Relaxed point defects in CuGaSnSe4 (I-4)

Each is one defect in a periodic cell, named by the atoms that it adds and removes. Nearby atoms may have rearranged, and its site needn't be the most stable one. Unless it was free, the lattice is the bulk crystal's, which may come from another functional.

Ga in place of one Se atom (Cu8Ga9Se31Sn8, charge -1), loosely relaxed in r2SCAN:
56
Lattice="-11.2181 0 0 0 -11.2181 0 -5.6091 -5.6091 11.1899" pbc="T T T"
Ga -8.402 -8.454 0.001
Ga -2.728 -2.867 0.025
Cu -11.223 -0.038 0.013
Cu -11.191 -5.637 0.05
Se -9.69 -9.975 1.406
Se -4.151 -9.942 1.384
Se -7.138 -6.903 1.394
Se -1.537 -6.899 1.39
Se -4.102 -4.362 1.399
Se -9.641 -4.337 1.396
Se -7.149 -1.291 1.359
Se -1.515 -1.31 1.433
Sn -11.294 -8.484 2.764
Sn -5.642 -8.423 2.831
Sn -11.17 -2.804 2.832
Sn -5.633 -2.82 2.763
Se -9.733 -6.855 4.049
Se -12.85 -9.996 4.079
Se -4.145 -12.495 4.171
Se -4.1 -6.916 4.245
Se -12.734 -4.341 4.214
Se -7.145 -4.306 4.217
Se -9.767 -12.491 4.305
Se -7.188 -9.901 4.302
Cu -8.272 -8.088 5.483
Cu -2.867 -2.808 5.544
Cu -8.387 -13.975 5.62
Ga -5.645 -11.267 5.648
Cu -13.967 -8.462 5.564
Ga -11.194 -5.638 5.567
Ga -5.591 -5.551 5.595
Ga -11.261 -11.062 5.737
Ga -10.09 -9.108 6.806
Se -12.567 -12.794 6.959
Se -4.306 -9.718 6.978
Se -12.366 -7.25 6.98
Se -6.801 -7.093 7.044
Se -9.918 -4.114 6.966
Se -4.371 -4.026 7.006
Se -6.899 -12.727 7.082
Sn -8.555 -10.985 8.251
Sn -14.015 -5.639 8.317
Sn -14.049 -11.298 8.372
Sn -8.422 -5.62 8.407
Se -12.511 -15.335 9.774
Se -15.553 -12.765 9.841
Se -9.904 -12.713 9.753
Se -12.498 -9.764 9.755
Se -9.893 -7.171 9.836
Se -15.541 -7.127 9.783
Se -6.934 -15.342 9.856
Se -6.851 -9.75 9.86
Ga -14.023 -8.427 11.143
Ga -8.479 -13.989 11.177
Cu -11.21 -11.267 11.165
Cu -11.234 -5.632 11.155

Ga in place of one Se atom (Cu8Ga9Se31Sn8, charge -3), loosely relaxed in r2SCAN:
56
Lattice="-11.2181 0 0 0 -11.2181 0 -5.6091 -5.6091 11.1899" pbc="T T T"
Ga -8.333 -8.438 0.049
Cu -5.594 -5.678 0.043
Cu -11.207 -5.616 0.013
Ga -2.729 -2.838 0.03
Cu -11.245 -0.054 0.075
Se -4.034 -10.004 1.309
Se -7.127 -1.278 1.325
Se -9.703 -9.944 1.417
Se -1.527 -6.91 1.363
Se -9.664 -4.34 1.39
Se -4.112 -4.313 1.423
Se -7.078 -6.927 1.494
Se -1.541 -1.343 1.503
Sn -5.494 -8.484 2.837
Sn -11.252 -8.44 2.781
Sn -5.654 -2.77 2.789
Sn -11.223 -2.911 2.868
Se -12.844 -10.021 3.984
Se -9.641 -6.797 3.959
Se -9.782 -12.556 4.238
Se -4.184 -12.46 4.229
Se -7.161 -4.279 4.202
Se -7.142 -9.85 4.291
Se -4.048 -6.909 4.336
Se -12.727 -4.422 4.346
Cu -8.291 -8.15 5.457
Cu -8.428 -13.99 5.635
Ga -11.286 -11.113 5.614
Cu -13.874 -8.514 5.579
Ga -11.138 -5.853 5.619
Ga -5.546 -5.436 5.619
Cu -2.913 -2.849 5.592
Ga -5.712 -11.232 5.701
Ga -10.015 -9.266 6.533
Se -12.569 -12.779 6.936
Se -11.981 -7.701 6.932
Se -4.271 -9.73 6.996
Se -6.798 -7.048 6.953
Se -9.925 -4.196 6.971
Se -7.105 -12.57 7.12
Se -4.549 -3.842 7.052
Sn -13.963 -5.639 8.097
Sn -14.02 -11.292 8.408
Sn -8.769 -10.851 8.352
Sn -8.365 -5.633 8.406
Se -12.551 -15.296 9.797
Se -6.86 -15.347 9.838
Se -9.935 -12.752 9.805
Se -6.887 -9.73 9.843
Se -9.872 -7.168 9.816
Se -15.556 -7.062 9.803
Se -15.52 -12.759 9.879
Se -12.527 -9.767 9.851
Ga -8.434 -14.026 11.135
Ga -14.106 -8.376 11.128
Cu -11.227 -5.602 11.1

Ga in place of one Se atom (Cu8Ga9Se31Sn8, charge +2, atomic moments summing to 0.7 μB), relaxed in r2SCAN:
56
Lattice="-11.2181 0 0 0 -11.2181 0 -5.6091 -5.6091 11.1899" pbc="T T T"
Ga -2.836 -8.385 0.031
Cu -11.199 -5.684 0.009
Ga -2.726 -2.895 0.007
Se -9.607 -4.387 1.326
Se -9.642 -10.003 1.38
Se -4.127 -9.975 1.389
Se -7.155 -6.891 1.405
Se -1.518 -6.896 1.441
Se -4.075 -4.377 1.384
Se -7.114 -1.294 1.378
Se -1.517 -1.299 1.379
Sn -11.183 -8.469 2.723
Sn -11.183 -2.884 2.671
Sn -5.67 -8.453 2.802
Sn -5.588 -2.836 2.77
Se -9.74 -12.532 4.162
Se -4.127 -12.497 4.202
Se -12.825 -9.871 4.164
Se -9.722 -6.925 4.196
Se -4.124 -6.923 4.183
Se -12.731 -4.31 4.162
Se -7.139 -4.32 4.189
Se -7.201 -9.897 4.327
Ga -11.642 -11.597 5.225
Cu -14.002 -14.006 5.564
Cu -8.404 -14.008 5.575
Ga -5.659 -11.275 5.639
Cu -2.882 -8.413 5.609
Cu -8.333 -8.184 5.634
Ga -11.212 -5.569 5.552
Ga -5.609 -5.601 5.565
Se -12.49 -7.143 6.933
Se -6.973 -12.72 7.042
Se -4.348 -9.716 6.992
Se -9.94 -4.062 6.963
Se -4.311 -4.079 6.953
Se -12.472 -12.812 7.058
Se -6.831 -7.11 7.096
Ga -10.135 -8.578 7.474
Sn -8.561 -11.069 8.324
Sn -14.056 -11.226 8.387
Sn -14.033 -5.591 8.402
Sn -8.356 -5.484 8.393
Se -12.424 -9.759 9.743
Se -12.475 -15.299 9.757
Se -15.531 -12.778 9.788
Se -9.925 -12.761 9.791
Se -6.85 -9.764 9.826
Se -15.514 -7.154 9.776
Se -9.859 -7.124 9.767
Se -6.867 -15.287 9.881
Ga -13.954 -8.416 11.134
Ga -13.994 -14.039 11.183
Cu -11.201 -11.295 11.188
Cu -16.799 -5.651 11.179
Cu -11.264 -5.604 11.163

Ga in place of one Se atom (Cu8Ga9Se31Sn8, charge -2, atomic moments summing to 0.6 μB), loosely relaxed in r2SCAN:
56
Lattice="-11.2181 0 0 0 -11.2181 0 -5.6091 -5.6091 11.1899" pbc="T T T"
Ga -8.35 -8.449 0.027
Cu -5.596 -5.656 0.025
Ga -2.738 -2.841 0.039
Cu -11.238 -0.051 0.067
Se -9.686 -9.965 1.413
Se -4.102 -9.934 1.366
Se -1.535 -6.881 1.365
Se -9.662 -4.37 1.392
Se -4.094 -4.341 1.427
Se -7.141 -1.277 1.351
Se -7.11 -6.892 1.459
Se -1.53 -1.34 1.49
Sn -11.274 -8.46 2.736
Sn -5.554 -8.406 2.839
Sn -11.227 -2.92 2.844
Sn -5.642 -2.79 2.775
Se -12.867 -10.011 3.978
Se -9.674 -6.856 3.996
Se -9.774 -12.58 4.226
Se -4.158 -12.499 4.226
Se -7.147 -4.295 4.206
Se -7.114 -9.891 4.265
Se -4.056 -6.919 4.336
Se -12.725 -4.418 4.342
Cu -8.266 -8.152 5.439
Ga -11.285 -11.132 5.538
Cu -8.404 -13.998 5.634
Cu -13.858 -8.502 5.594
Ga -11.136 -5.797 5.622
Ga -5.572 -5.48 5.632
Cu -2.894 -2.848 5.621
Ga -5.652 -11.243 5.691
Ga -10.081 -9.276 6.564
Se -12.529 -12.768 6.929
Se -4.265 -9.707 6.993
Se -12.009 -7.606 6.964
Se -6.823 -7.096 6.999
Se -9.925 -4.158 6.975
Se -7.047 -12.601 7.1
Se -4.527 -3.895 7.059
Sn -13.966 -5.667 8.134
Sn -8.675 -10.865 8.32
Sn -14.01 -11.285 8.384
Sn -8.392 -5.624 8.412
Se -12.542 -15.303 9.785
Se -15.512 -12.758 9.848
Se -9.929 -12.703 9.765
Se -12.526 -9.76 9.829
Se -6.874 -9.712 9.846
Se -15.55 -7.08 9.812
Se -6.912 -15.351 9.875
Se -9.88 -7.14 9.855
Ga -14.089 -8.392 11.15
Cu -11.244 -5.592 11.145
Ga -8.47 -13.984 11.153
Cu -16.81 -11.237 11.189

Ga in place of one Cu atom (Cu7Ga9Se32Sn8, charge +2), loosely relaxed in r2SCAN:
56
Lattice="-11.2181 0 0 0 -11.2181 0 -5.6091 -5.6091 11.1899" pbc="T T T"
Cu -5.616 -11.216 0.014
Ga -2.865 -8.373 0.059
Ga -8.359 -2.854 0.065
Se -4.079 -9.96 1.415
Se -9.706 -9.929 1.407
Se -7.14 -6.88 1.4
Se -1.521 -6.862 1.384
Se -9.69 -4.368 1.404
Se -4.069 -4.335 1.403
Se -7.137 -1.267 1.408
Se -1.507 -1.296 1.407
Sn -5.607 -8.409 2.8
Sn -5.611 -2.809 2.8
Sn -11.306 -8.385 2.862
Sn -11.13 -2.833 2.863
Se -9.667 -12.47 4.227
Se -4.091 -12.505 4.193
Se -12.768 -9.956 4.233
Se -7.124 -9.926 4.2
Se -9.703 -6.915 4.204
Se -4.081 -6.89 4.194
Se -12.741 -4.3 4.2
Se -7.133 -4.327 4.195
Cu -2.805 -14.004 5.588
Ga -11.217 -11.218 5.629
Ga -5.607 -11.221 5.591
Cu -8.413 -8.422 5.59
Cu -2.814 -8.406 5.592
Ga -11.222 -5.608 5.588
Ga -5.609 -5.613 5.571
Cu -8.4 -2.8 5.582
Se -12.485 -12.765 7.007
Se -6.881 -12.754 6.993
Se -9.945 -9.673 6.998
Se -4.334 -9.681 6.984
Se -6.856 -7.175 6.976
Se -12.504 -7.136 6.997
Se -9.92 -4.081 6.979
Se -4.36 -4.043 6.961
Sn -8.442 -5.689 8.31
Sn -13.994 -5.523 8.306
Sn -14.026 -11.22 8.357
Sn -8.412 -11.213 8.36
Se -12.491 -15.319 9.805
Se -6.927 -15.31 9.787
Se -15.547 -12.728 9.787
Se -9.927 -12.734 9.783
Se -12.514 -9.701 9.785
Se -6.889 -9.701 9.785
Se -15.503 -7.116 9.791
Se -9.949 -7.108 9.806
Ga -13.984 -13.97 11.136
Ga -8.45 -8.459 11.132
Cu -11.217 -11.216 11.176
Cu -5.609 -11.213 11.168
Ga -5.609 -5.609 11.176

Ga in place of one Sn atom (Cu8Ga9Se32Sn7, charge -3), relaxed in r2SCAN:
56
Lattice="-11.2181 0 0 0 -11.2181 0 -5.6091 -5.6091 11.1899" pbc="T T T"
Cu -0.021 -11.213 0.023
Cu -11.19 -5.634 0.013
Ga -2.742 -2.756 0.026
Ga -2.783 -8.463 0.061
Ga -8.418 -8.385 0.09
Se -4.104 -4.315 1.337
Se -7.12 -1.308 1.311
Se -4.092 -9.952 1.389
Se -9.788 -9.849 1.422
Se -1.436 -6.987 1.399
Se -7.084 -6.931 1.437
Se -9.691 -4.337 1.394
Se -1.48 -1.32 1.438
Ga -11.229 -8.411 2.755
Sn -5.616 -2.801 2.755
Sn -5.571 -8.448 3.055
Sn -11.183 -2.839 3.059
Se -12.64 -9.815 4.142
Se -9.828 -6.98 4.13
Se -4.144 -12.513 4.222
Se -9.476 -12.255 4.208
Se -7.382 -10.153 4.194
Se -3.865 -6.635 4.208
Se -12.985 -4.539 4.202
Se -7.103 -4.277 4.232
Ga -11.143 -11.106 5.515
Cu -8.474 -8.444 5.538
Ga -11.324 -5.703 5.517
Cu -8.429 -13.946 5.598
Ga -5.744 -11.244 5.576
Cu -13.995 -8.351 5.552
Ga -5.505 -5.553 5.577
Cu -2.824 -2.847 5.581
Se -12.462 -12.712 6.862
Se -4.335 -9.701 6.88
Se -6.883 -7.126 6.869
Se -9.98 -4.117 6.874
Se -6.877 -12.775 7.097
Se -9.966 -9.632 7.07
Se -12.489 -7.172 7.088
Se -4.357 -4.026 7.086
Sn -14.024 -11.238 8.299
Sn -8.419 -5.606 8.298
Sn -8.441 -11.209 8.412
Sn -14.022 -5.596 8.413
Se -6.917 -15.352 9.772
Se -12.526 -15.291 9.826
Se -9.908 -12.755 9.827
Se -15.501 -12.722 9.786
Se -12.525 -9.735 9.758
Se -6.888 -9.726 9.817
Se -15.547 -7.109 9.813
Se -9.887 -7.118 9.776
Cu -11.253 -11.25 11.172
Ga -14.063 -8.484 11.181
Cu -11.189 -5.593 11.156

Sn in place of one Se atom (Cu8Ga8Se31Sn9, charge -2), loosely relaxed in r2SCAN:
56
Lattice="-11.2181 0 0 0 -11.2181 0 -5.6091 -5.6091 11.1899" pbc="T T T"
Ga -8.352 -8.45 0.035
Cu -5.606 -5.666 0.033
Cu -11.199 -5.636 0.023
Ga -2.741 -2.838 0.031
Cu -11.221 -0.057 0.065
Se -7.143 -1.27 1.318
Se -9.686 -9.967 1.422
Se -4.072 -9.996 1.374
Se -1.537 -6.903 1.374
Se -9.658 -4.357 1.391
Se -4.104 -4.33 1.413
Se -7.113 -6.907 1.475
Se -1.534 -1.334 1.482
Sn -11.251 -8.449 2.759
Sn -5.522 -8.422 2.822
Sn -11.226 -2.91 2.84
Sn -5.653 -2.771 2.759
Se -12.85 -10.008 4.006
Se -9.687 -6.785 3.983
Se -9.776 -12.568 4.23
Se -4.175 -12.47 4.211
Se -7.108 -9.86 4.242
Se -7.147 -4.289 4.183
Se -4.042 -6.899 4.305
Se -12.746 -4.394 4.322
Cu -8.205 -8.075 5.39
Cu -8.423 -14.02 5.622
Ga -11.316 -11.172 5.564
Cu -13.915 -8.509 5.578
Ga -11.178 -5.79 5.619
Ga -5.54 -5.429 5.606
Cu -2.904 -2.818 5.588
Ga -5.682 -11.23 5.682
Sn -9.98 -9.256 6.686
Se -12.546 -12.79 6.945
Se -4.286 -9.721 7
Se -12.126 -7.566 6.986
Se -6.751 -7.044 6.96
Se -9.928 -4.178 6.979
Se -4.546 -3.819 7.038
Se -7.038 -12.647 7.089
Sn -14.011 -5.615 8.122
Sn -14.024 -11.292 8.396
Sn -8.66 -11.023 8.442
Sn -8.35 -5.625 8.391
Se -12.551 -15.3 9.783
Se -9.95 -12.799 9.839
Se -12.527 -9.768 9.828
Se -15.56 -7.087 9.794
Se -9.862 -7.14 9.821
Se -6.871 -15.348 9.857
Se -15.523 -12.764 9.863
Se -6.877 -9.742 9.852
Ga -14.094 -8.392 11.13
Cu -11.233 -5.594 11.122
Ga -8.43 -14.057 11.187

Sn in place of one Cu atom (Cu7Ga8Se32Sn9, charge +3), loosely relaxed in r2SCAN:
56
Lattice="-11.2181 0 0 0 -11.2181 0 -5.6091 -5.6091 11.1899" pbc="T T T"
Cu -5.619 -11.217 0.03
Ga -2.917 -8.325 0.085
Ga -8.305 -2.901 0.091
Se -4.089 -9.947 1.42
Se -7.125 -6.865 1.413
Se -1.521 -6.844 1.381
Se -9.685 -4.386 1.402
Se -4.083 -4.35 1.42
Se -7.129 -1.282 1.419
Se -9.631 -9.879 1.483
Se -1.57 -1.347 1.472
Sn -5.603 -8.399 2.826
Sn -5.614 -2.821 2.828
Sn -11.338 -8.347 2.903
Sn -11.099 -2.874 2.903
Se -9.664 -12.462 4.223
Se -4.085 -12.511 4.196
Se -12.773 -9.968 4.228
Se -7.134 -9.921 4.198
Se -9.688 -6.904 4.201
Se -4.067 -6.882 4.205
Se -12.752 -4.31 4.203
Se -7.147 -4.335 4.207
Cu -8.405 -14.012 5.581
Cu -2.813 -14.016 5.596
Ga -11.218 -11.219 5.633
Ga -5.608 -11.224 5.582
Cu -8.407 -8.412 5.595
Cu -2.809 -8.415 5.59
Ga -11.221 -5.611 5.577
Ga -5.608 -5.614 5.57
Se -12.484 -12.776 7
Se -6.887 -12.748 6.991
Se -9.95 -9.66 6.99
Se -4.333 -9.688 6.979
Se -12.483 -7.152 6.984
Se -6.847 -7.177 6.988
Se -9.948 -4.063 6.962
Se -4.369 -4.046 6.976
Sn -14.026 -11.232 8.346
Sn -8.416 -11.199 8.348
Sn -8.497 -5.713 8.259
Sn -13.938 -5.494 8.265
Se -7.007 -15.219 9.706
Se -15.424 -7.202 9.717
Se -12.465 -15.314 9.816
Se -15.549 -12.731 9.788
Se -9.949 -12.726 9.759
Se -12.493 -9.71 9.763
Se -6.891 -9.695 9.786
Se -9.965 -7.105 9.816
Ga -13.944 -13.927 11.118
Ga -8.493 -8.502 11.117
Sn -5.607 -5.601 11.15
Cu -11.214 -11.218 11.168
Cu -5.608 -11.209 11.159

Sn in place of one Cu atom (Cu7Ga8Se32Sn9, charge +1), loosely relaxed in r2SCAN:
56
Lattice="-11.2181 0 0 0 -11.2181 0 -5.6091 -5.6091 11.1899" pbc="T T T"
Cu -5.618 -11.204 0.011
Ga -2.839 -8.38 0.024
Ga -2.931 -2.903 0.028
Sn -11.103 -0.254 0.143
Se -9.724 -4.275 1.336
Se -4.092 -9.924 1.405
Se -7.095 -6.825 1.416
Se -1.535 -6.834 1.363
Se -4.165 -4.42 1.43
Se -7.159 -1.281 1.355
Se -9.504 -9.681 1.595
Se -1.923 -1.457 1.706
Sn -5.624 -8.408 2.819
Sn -11.269 -2.868 2.843
Sn -5.654 -2.816 2.793
Sn -11.243 -8.269 2.857
Se -9.725 -12.517 4.17
Se -4.129 -12.512 4.196
Se -12.722 -9.893 4.173
Se -7.128 -9.94 4.222
Se -4.096 -6.891 4.219
Se -9.646 -6.827 4.215
Se -7.16 -4.301 4.238
Se -12.744 -4.38 4.253
Cu -8.432 -13.989 5.607
Ga -11.215 -11.205 5.568
Ga -5.611 -11.234 5.607
Cu -13.995 -8.395 5.58
Cu -8.408 -8.4 5.579
Ga -11.153 -5.577 5.618
Ga -5.613 -5.593 5.592
Cu -2.824 -2.801 5.564
Se -12.494 -12.75 6.944
Se -6.903 -12.735 7.015
Se -9.942 -9.673 6.959
Se -4.315 -9.694 6.951
Se -12.413 -7.139 6.954
Se -6.882 -7.142 6.99
Se -4.328 -4.064 6.985
Se -9.93 -4.042 7.037
Sn -14.007 -11.216 8.34
Sn -13.906 -5.549 8.28
Sn -8.423 -11.188 8.373
Sn -8.453 -5.657 8.366
Se -15.304 -7.386 9.386
Se -12.502 -15.284 9.832
Se -6.936 -15.275 9.76
Se -15.544 -12.703 9.774
Se -9.923 -12.748 9.761
Se -12.429 -9.782 9.769
Se -6.933 -9.657 9.818
Se -9.973 -7.125 9.82
Cu -5.617 -11.192 11.149
Ga -13.933 -8.459 11.109
Ga -13.974 -13.885 11.167
Cu -11.199 -11.285 11.161

Sn in place of one Cu atom (Cu7Ga8Se32Sn9, charge +2, atomic moments summing to 0.7 μB), relaxed in r2SCAN:
56
Lattice="-11.2181 0 0 0 -11.2181 0 -5.6091 -5.6091 11.1899" pbc="T T T"
Cu -5.619 -11.217 0.029
Ga -2.905 -8.338 0.034
Ga -8.31 -2.891 0.027
Se -4.084 -9.934 1.406
Se -1.53 -6.854 1.368
Se -7.108 -6.845 1.421
Se -9.694 -4.355 1.383
Se -4.117 -4.379 1.431
Se -7.143 -1.289 1.399
Se -9.544 -9.797 1.562
Se -1.703 -1.411 1.574
Sn -5.6 -8.398 2.82
Sn -5.629 -2.82 2.819
Sn -11.286 -8.324 2.873
Sn -11.169 -2.882 2.877
Se -9.691 -12.493 4.201
Se -4.092 -12.515 4.194
Se -12.748 -9.936 4.203
Se -7.118 -9.921 4.205
Se -9.671 -6.873 4.202
Se -4.075 -6.886 4.22
Se -12.756 -4.35 4.217
Se -7.145 -4.324 4.229
Cu -8.416 -14.006 5.595
Ga -11.218 -11.217 5.603
Ga -5.598 -11.22 5.585
Cu -14.012 -8.412 5.592
Cu -8.406 -8.407 5.585
Ga -11.203 -5.608 5.584
Ga -5.608 -5.61 5.593
Cu -2.812 -2.806 5.585
Se -12.49 -12.764 6.981
Se -6.884 -12.738 6.989
Se -9.943 -9.67 6.972
Se -4.322 -9.69 6.976
Se -12.448 -7.155 6.976
Se -6.875 -7.154 7.001
Se -9.966 -4.053 6.975
Se -4.339 -4.065 6.992
Sn -8.502 -5.668 8.301
Sn -13.924 -5.544 8.289
Sn -14.017 -11.228 8.356
Sn -8.415 -11.196 8.356
Se -7.043 -15.15 9.635
Se -15.365 -7.308 9.592
Se -12.484 -15.309 9.83
Se -15.538 -12.728 9.795
Se -9.962 -12.711 9.753
Se -12.459 -9.738 9.766
Se -6.907 -9.686 9.804
Se -9.961 -7.115 9.827
Ga -13.954 -13.921 11.162
Cu -11.211 -11.232 11.177
Cu -5.611 -11.209 11.159
Ga -8.503 -8.509 11.17
Sn -5.602 -5.636 11.165

Sn in place of one Ga atom (Cu8Ga7Se32Sn9, charge -1), relaxed in r2SCAN:
56
Lattice="-11.2181 0 0 0 -11.2181 0 -5.6091 -5.6091 11.1899" pbc="T T T"
Se -4.076 -9.927 1.295
Se -7.164 -6.891 1.283
Se -9.638 -4.355 1.264
Se -1.539 -1.286 1.302
Se -9.682 -9.978 1.509
Se -1.58 -6.804 1.476
Se -4.06 -4.366 1.493
Se -7.154 -1.22 1.499
Sn -11.234 -2.88 2.641
Sn -5.628 -8.411 2.703
Sn -11.207 -8.343 2.759
Sn -5.605 -2.799 2.812
Se -9.637 -12.614 4.067
Se -12.834 -9.849 4.106
Se -4.128 -6.904 4.147
Se -4.081 -12.505 4.214
Se -7.085 -9.93 4.181
Se -9.692 -6.899 4.222
Se -12.696 -4.31 4.187
Se -7.123 -4.335 4.189
Sn -11.279 -11.305 5.58
Ga -5.547 -11.16 5.625
Cu -8.339 -8.395 5.57
Cu -2.867 -8.393 5.573
Ga -5.652 -5.68 5.594
Ga -11.167 -5.554 5.626
Cu -8.437 -2.86 5.573
Cu -14.007 -2.813 5.581
Se -6.911 -12.729 6.92
Se -12.522 -7.113 6.932
Se -4.328 -4.12 6.921
Se -9.866 -9.65 6.984
Se -4.275 -9.725 7.028
Se -6.879 -7.145 7.01
Se -9.9 -4.112 7.033
Se -12.559 -12.847 7.105
Sn -8.367 -11.236 8.402
Sn -14.039 -5.611 8.363
Sn -8.383 -5.633 8.636
Sn -14.057 -11.218 8.739
Se -12.559 -15.316 9.814
Se -6.688 -15.075 9.804
Se -15.832 -12.995 9.804
Se -9.91 -12.691 9.827
Se -6.921 -9.682 9.819
Se -12.263 -9.428 9.8
Se -10.162 -7.327 9.783
Se -15.519 -7.094 9.832
Cu -16.824 -16.751 11.188
Ga -14.159 -14.061 11.169
Ga -8.322 -13.972 11.174
Cu -5.64 -11.269 11.164
Cu -11.222 -11.13 11.18
Ga -8.541 -8.441 11.172
Ga -13.902 -8.344 11.168
Cu -11.247 -5.655 11.17

One interstitial Cu atom (Cu17Ga16Se64Sn16, charge +1), relaxed in r2SCAN:
113
Lattice="0 -11.2181 -11.1899 -11.2181 0 -11.1899 11.2181 0 -11.1899" pbc="T T T"
Se -1.518 -9.922 -29.362
Ga -0.003 -11.202 -27.972
Se -4.333 -9.673 -26.568
Se 1.279 -9.679 -26.577
Se -1.272 -7.143 -26.575
Sn 2.804 -11.216 -25.188
Se -6.9 -9.705 -23.766
Se -1.294 -9.709 -23.77
Se 4.329 -9.705 -23.78
Se -4.331 -7.12 -23.782
Se 1.307 -7.128 -23.781
Se -1.276 -4.098 -23.782
Cu 5.612 -11.211 -22.392
Ga -2.847 -8.445 -22.411
Ga 2.823 -8.414 -22.383
Cu 0.065 -5.565 -22.427
Se -1.439 -6.932 -21.054
Se -4.172 -4.288 -21.052
Se -4.077 -9.961 -20.974
Se 1.54 -9.961 -21.002
Se -9.696 -9.948 -20.974
Se 7.132 -9.939 -20.988
Se -7.167 -6.893 -20.987
Se 4.085 -6.884 -20.984
Se 1.555 -4.329 -20.986
Se -1.534 -1.259 -20.975
Sn 0.042 -8.465 -19.554
Sn -5.646 -8.443 -19.623
Sn 5.612 -8.41 -19.586
Cu -2.804 -5.609 -19.592
Sn 0.038 -2.773 -19.623
Se -1.503 -9.958 -18.167
Se -7.129 -9.93 -18.161
Se 4.09 -9.921 -18.178
Se -9.707 -6.901 -18.169
Se 1.529 -6.897 -18.179
Se 7.126 -6.899 -18.171
Se -7.138 -4.32 -18.178
Se 4.098 -4.316 -18.169
Se -4.104 -1.259 -18.167
Se 1.523 -1.287 -18.161
Se -4.117 -6.976 -18.105
Se -1.49 -4.242 -18.107
Ga 5.593 -11.191 -16.764
Cu -8.417 -8.408 -16.787
Cu 2.805 -8.417 -16.785
Cu 8.413 -8.409 -16.787
Ga 0.017 -5.654 -16.756
Ga -5.628 -5.567 -16.757
Ga 5.608 -5.613 -16.781
Cu 2.807 -2.811 -16.786
Cu 8.412 -2.81 -16.788
Ga 5.61 -0.017 -16.781
Cu -2.753 -8.479 -16.745
Cu -2.856 -2.742 -16.749
Se -4.336 -9.704 -15.379
Se 1.276 -9.692 -15.386
Se -1.278 -7.152 -15.367
Se -6.884 -7.13 -15.393
Se 4.331 -7.143 -15.386
Se -9.942 -4.076 -15.386
Se -4.333 -4.065 -15.37
Se 1.274 -4.09 -15.393
Se 6.878 -4.074 -15.386
Se -6.887 -1.526 -15.385
Se -1.275 -1.515 -15.38
Se 4.328 -1.538 -15.385
Sn 2.805 -11.216 -13.993
Sn -8.408 -5.596 -13.996
Sn -2.804 -5.607 -13.979
Sn 2.8 -5.622 -13.997
Sn 8.413 -5.607 -14.009
Sn -2.818 0.001 -13.993
Se -1.283 -9.704 -12.577
Se -4.322 -7.126 -12.579
Se 1.274 -7.122 -12.584
Se -6.881 -4.096 -12.583
Se -1.284 -4.089 -12.578
Se 4.304 -4.09 -12.591
Se -9.924 -1.512 -12.577
Se -4.324 -1.514 -12.576
Se 1.282 -1.512 -12.591
Se 6.904 -1.51 -12.58
Cu 0.003 -11.217 -11.195
Ga -2.801 -8.413 -11.187
Ga 2.778 -8.429 -11.203
Cu 5.541 -5.657 -11.238
Cu -5.604 -5.61 -11.194
Cu -0.006 -5.609 -11.194
Ga -8.39 -2.793 -11.203
Ga -2.808 -2.806 -11.186
Ga 2.786 -2.806 -11.194
Ga 8.455 -2.777 -11.22
Cu -5.613 -0.004 -11.194
Cu -0.004 -0.009 -11.203
Se -1.53 -6.882 -9.792
Se -4.082 -4.336 -9.791
Se 1.523 -4.334 -9.794
Se -7.136 -1.271 -9.786
Se -1.524 -1.28 -9.797
Se 4.067 -1.258 -9.813
Sn -0.004 -8.41 -8.4
Sn -5.607 -2.806 -8.4
Sn 0 -2.805 -8.396
Sn 5.565 -2.751 -8.364
Se -1.514 -4.317 -6.983
Se -4.091 -1.295 -6.982
Se 1.523 -1.294 -6.987
Ga 0 -5.606 -5.591
Cu 2.803 -2.803 -5.594
Ga 0.015 -0.028 -5.573
Se -1.278 -1.547 -4.189
Sn -2.791 -0.001 -2.803
